Relaxed surfaces of Cu2NaAsSe4 (I-42m)

Miller indices refer to the conventional cell with roughly a = 6.1 Å, c = 10.2 Å. A slab's termination, or an adsorbate's site, needn't be the most stable one. Unless it was free, the lattice is the bulk crystal's, which may come from another functional.

A (101) slab (3 As, 6 Cu, 3 Na and 12 Se atoms), relaxed in r2SCAN with the first 10 atoms held:
24
Lattice="6.0946 0 0 -3.0473 5.918 0 0 0 29.7729" pbc="T T F"
Se 1.337 4.902 11.914
Na 3.047 2.78 12.635
Se 1.337 0.657 13.355
Cu 0 4.954 13.941
Se -1.337 3.141 14.847
As 0 1.211 15.247
Se 1.711 5.199 15.647
Cu 3.047 3.385 16.553
Se 1.337 1.764 17.138
Na 0 5.56 17.859
Na 5.283 0.657 8.067
Se 1.381 3.806 8.057
Cu 2.717 2.343 9.318
Se 1.614 0.272 9.483
As 0.022 4.312 9.969
Se 4.757 2.312 10.398
Cu 0.05 0.496 11.342
Se 4.335 3.415 18.554
Cu 0.086 1.938 19.21
Se 4.806 0.11 20.06
As 3.078 4.032 20.505
Se 1.571 2.248 21.04
Cu 2.715 0.215 21.103
Se -1.471 4.395 22.164

A (102) slab (6 As, 12 Cu, 6 Na and 24 Se atoms), relaxed in r2SCAN:
48
Lattice="6.0946 0 0 0 15.8595 0 0 0 25.0836" pbc="T T F"
Se 2.252 6.873 7.079
Se 0.873 3.623 7.701
As 3.283 8.895 7.742
Se 1.594 14.568 7.765
Se 1.595 10.563 8.036
Na 2.724 1.458 8.111
Cu 2.75 4.951 8.248
Cu 2.741 12.586 8.301
Na 6.059 6.319 8.838
Se 4.874 12.34 9.189
Cu 0.254 2.426 9.606
Se 4.412 4.022 9.615
As 0.142 14.35 9.559
Se 4.891 0.454 9.762
Se 4.374 8.537 9.829
Cu 6.003 10.302 9.76
Se 1.754 2.057 11.444
Na 3.082 11.924 11.387
Cu 3.246 0.097 11.529
As 2.928 4.131 11.509
Se 1.499 6.08 11.582
Se 1.47 14.285 11.574
Cu 2.944 7.976 11.73
Se 1.285 9.758 11.66
Se 4.332 4.129 13.424
Cu 5.992 5.91 13.354
Se 4.546 7.806 13.502
Se 4.517 15.46 13.509
As 5.975 9.755 13.575
Se 4.801 11.829 13.639
Cu 0.199 13.789 13.555
Na 0.034 1.962 13.697
Cu 2.956 3.584 15.323
Se 1.327 5.349 15.254
Se 1.844 13.432 15.322
Se 1.364 9.864 15.469
Cu 3.302 11.46 15.478
As 3.189 15.395 15.524
Se 1.827 1.546 15.895
Na 3.012 7.567 16.245
Cu 5.789 1.3 16.783
Cu 5.797 8.935 16.836
Se 4.642 3.323 17.048
Na 5.771 12.428 16.973
As 0.236 4.991 17.341
Se 4.642 15.177 17.318
Se 3.92 10.264 17.383
Se 5.299 7.013 18.005

A (001) slab (3 As, 6 Cu, 3 Na and 12 Se atoms), relaxed in r2SCAN:
24
Lattice="6.0946 0 0 0 6.0946 0 0 0 30.0395" pbc="T T F"
Se 4.31 1.697 8.473
Cu 0 3.047 8.497
Se 1.785 4.398 8.473
As 3.047 3.047 9.935
Na 0 0 9.975
Se 1.721 1.719 11.405
Se 4.373 4.375 11.405
Cu 3.047 0 12.484
Cu 0 3.047 12.466
Se 4.76 1.337 13.569
Se 1.334 4.758 13.569
As 0 0 15.02
Na 3.047 3.047 15.02
Se 1.334 1.337 16.47
Se 4.76 4.758 16.47
Cu 3.047 0 17.555
Cu 0 3.047 17.574
Se 4.373 1.719 18.634
Se 1.721 4.375 18.634
Na 0 0 20.064
As 3.047 3.047 20.104
Cu 0 3.047 21.542
Se 1.785 1.697 21.567
Se 4.31 4.398 21.567
